Relaxed surfaces of Ag2HgSnTe4 (I-4)

Miller indices refer to the conventional cell with roughly a = 6.5 Å, c = 12.7 Å. A slab's termination, or an adsorbate's site, needn't be the most stable one. Unless it was free, the lattice is the bulk crystal's, which may come from another functional.

A (101) slab (6 Ag, 3 Hg, 3 Sn and 12 Te atoms), relaxed in r2SCAN+rVV10 with the first 12 atoms held:
24
Lattice="6.4602 0 0 -3.2301 7.1616 0 0 0 31.0008" pbc="T T F"
Hg 0 1.395 11.524
Te -1.587 6.383 12.269
Ag 3.23 4.248 12.966
Te 4.814 2.086 13.715
Ag 0 7.1 14.407
Te 1.587 4.953 15.098
Sn 0 2.791 15.849
Te 1.646 0.655 16.547
Hg 3.23 5.643 17.29
Te 4.874 3.469 18.035
Ag 3.23 1.334 18.732
Te 1.584 6.334 19.481
Te -1.055 4.998 7.608
Ag 3.343 6.465 8.349
Ag 3.614 3.554 8.993
Te 4.693 0.886 9.317
Sn 0.004 5.77 10.067
Te 1.638 3.618 10.792
Ag -0.189 4.359 20.313
Te 1.45 2.126 20.701
Sn 3.221 7.069 21.642
Hg 3.631 2.625 22.348
Te -1.557 5.07 22.561
Te 4.835 0.567 23.715

A (101) slab (12 Ag, 6 Hg, 6 Sn and 24 Te atoms), relaxed in r2SCAN+rVV10 with the first 26 atoms held:
48
Lattice="7.8563 0 0 -2.5442 11.7778 0 0 0 31.6973" pbc="T T F"
Hg 3.928 5.315 11.524
Hg -1.272 11.204 11.524
Te 1.27 4.711 12.269
Te 3.926 10.6 12.269
Ag 5.2 1.198 12.966
Ag 0 7.087 12.966
Te 2.579 0.642 13.715
Te 5.235 6.531 13.715
Ag 1.272 2.97 14.407
Ag 3.928 8.859 14.407
Te 6.519 2.406 15.098
Te 1.319 8.295 15.098
Sn 5.2 4.741 15.849
Sn 0 10.63 15.849
Te 2.577 4.119 16.547
Te 5.233 10.008 16.547
Hg 6.472 0.624 17.29
Hg 1.272 6.513 17.29
Te 3.814 0.02 18.035
Te 6.471 5.909 18.035
Ag 2.544 2.396 18.732
Ag 5.2 8.285 18.732
Te -0.078 1.84 19.481
Te 2.579 7.729 19.481
Ag 6.472 4.168 20.173
Ag 1.272 10.057 20.173
Te 2.442 10.698 7.728
Te 0.088 5.17 7.797
Ag 7.17 0.194 8.475
Ag 4.407 1.147 9.113
Te 3.858 6.946 9.247
Ag -1.293 7.015 9.19
Te 1.533 1.303 9.387
Sn 0.092 3.646 9.979
Sn 2.668 9.285 10.105
Te -0.004 8.797 10.815
Te 5.352 2.955 10.851
Te 3.821 3.688 20.817
Te -1.398 9.586 20.809
Sn 7.497 0.066 21.618
Sn 2.333 5.947 21.567
Te 2.281 11.656 22.279
Hg 6.062 7.393 22.372
Te -0.151 5.167 22.513
Hg 2.573 2.154 22.601
Ag 2.719 9.152 22.917
Te 3.697 6.873 23.819
Te 0.763 0.882 24.02

A (001) slab (4 Ag, 2 Hg, 2 Sn and 8 Te atoms), relaxed in r2SCAN+rVV10 with the first 6 atoms held:
16
Lattice="6.4602 0 0 0 6.4602 0 0 0 27.1835" pbc="T T F"
Te 4.814 1.587 11.987
Te 1.646 4.874 11.987
Ag 3.23 0 13.592
Hg 0 3.23 13.592
Te 1.643 1.584 15.196
Te 4.817 4.876 15.196
Te 1.805 1.335 8.752
Ag 0 3.23 8.764
Te 4.656 5.125 8.752
Ag 3.23 3.23 10.246
Sn 0 0 10.341
Sn 3.23 3.23 16.727
Ag 0 0 16.838
Te 5.044 1.902 18.497
Te 1.417 4.558 18.497
Hg 3.23 0 18.635

A (123) slab (10 Ag, 5 Hg, 5 Sn and 20 Te atoms), relaxed in r2SCAN+rVV10 with the first 14 atoms held:
40
Lattice="7.8563 0 0 -2.6561 14.1991 0 0 0 26.0213" pbc="T T F"
Sn 2.544 6.354 11.05
Te 5.166 1.661 11.357
Hg 6.472 4.15 11.647
Te -1.431 13.708 11.983
Ag 2.544 1.946 12.245
Te 2.512 11.532 12.528
Ag 3.816 13.94 12.843
Te -1.382 9.279 13.113
Sn -0.112 11.736 13.441
Te 2.51 7.043 13.748
Hg 3.816 9.531 14.039
Te 6.426 4.891 14.374
Ag -0.112 7.327 14.637
Te 2.512 2.714 14.92
Te 4.111 2.293 6.882
Te 0.143 0.534 7.803
Te 1.431 12.428 8.401
Ag 1.946 2.499 8.508
Ag 4.449 4.286 8.569
Sn 5.384 0.662 8.728
Te 5.218 10.259 8.897
Te 1.387 8.145 9.317
Hg -1.298 12.615 9.262
Ag 2.714 10.512 9.931
Te 5.21 6.246 10.193
Ag -1.015 8.715 10.447
Te 1.274 3.88 10.726
Ag 3.835 5.208 15.373
Te 6.542 0.409 15.543
Hg 3.805 0.519 15.825
Sn -0.129 2.928 15.896
Te -0.036 12.265 16.226
Ag 5.12 12.389 16.462
Te 3.927 10.007 16.823
Ag 1.269 9.995 17.024
Te -0.304 7.882 17.359
Te 4.039 5.56 18.092
Hg 1.332 5.744 18.095
Te -0.224 3.466 18.532
Sn 5.035 8.155 18.771

A (105) slab (10 Ag, 5 Hg, 5 Sn and 20 Te atoms), relaxed in r2SCAN+rVV10 with the first 16 atoms held:
40
Lattice="6.4602 0 0 -3.2301 17.3692 0 0 0 27.7548" pbc="T T F"
Te -1.584 11.654 11.653
Ag 0 6.532 11.955
Te 4.874 1.407 12.257
Sn 3.23 13.715 12.549
Te 1.584 8.597 12.863
Hg 3.23 3.528 13.143
Te -1.643 15.83 13.423
Ag 0 10.711 13.738
Te 4.876 5.647 14.031
Ag 0 0.525 14.332
Te 1.643 12.77 14.634
Sn 3.23 7.708 14.926
Te 1.584 2.591 15.24
Hg 0 14.891 15.521
Te -1.643 9.823 15.8
Ag 0 4.704 16.115
Te 5.494 3.391 7.966
Ag 3.434 1.936 8.682
Te 1.624 0.13 9.278
Te -1.1 7.437 9.542
Ag 3.995 5.02 9.62
Sn 0.18 2.275 10.202
Te 2.178 14.921 10.317
Ag 0.022 13.575 10.89
Te 1.696 4.508 11.067
Hg 3.672 8.605 11.136
Ag 0.088 16.545 11.279
Te 1.754 16.954 16.438
Ag 3.045 11.753 16.793
Te 1.832 6.686 17.125
Sn 3.293 1.641 17.21
Hg 0.464 9.061 17.377
Te -1.695 13.855 17.585
Te 4.607 3.948 18.191
Ag 3.404 16.121 18.57
Hg 0.083 2.326 18.986
Te 1.689 10.925 19.081
Sn 0.518 13.399 19.097
Te 2.032 0.62 19.545
Te 1.592 15.288 20.573
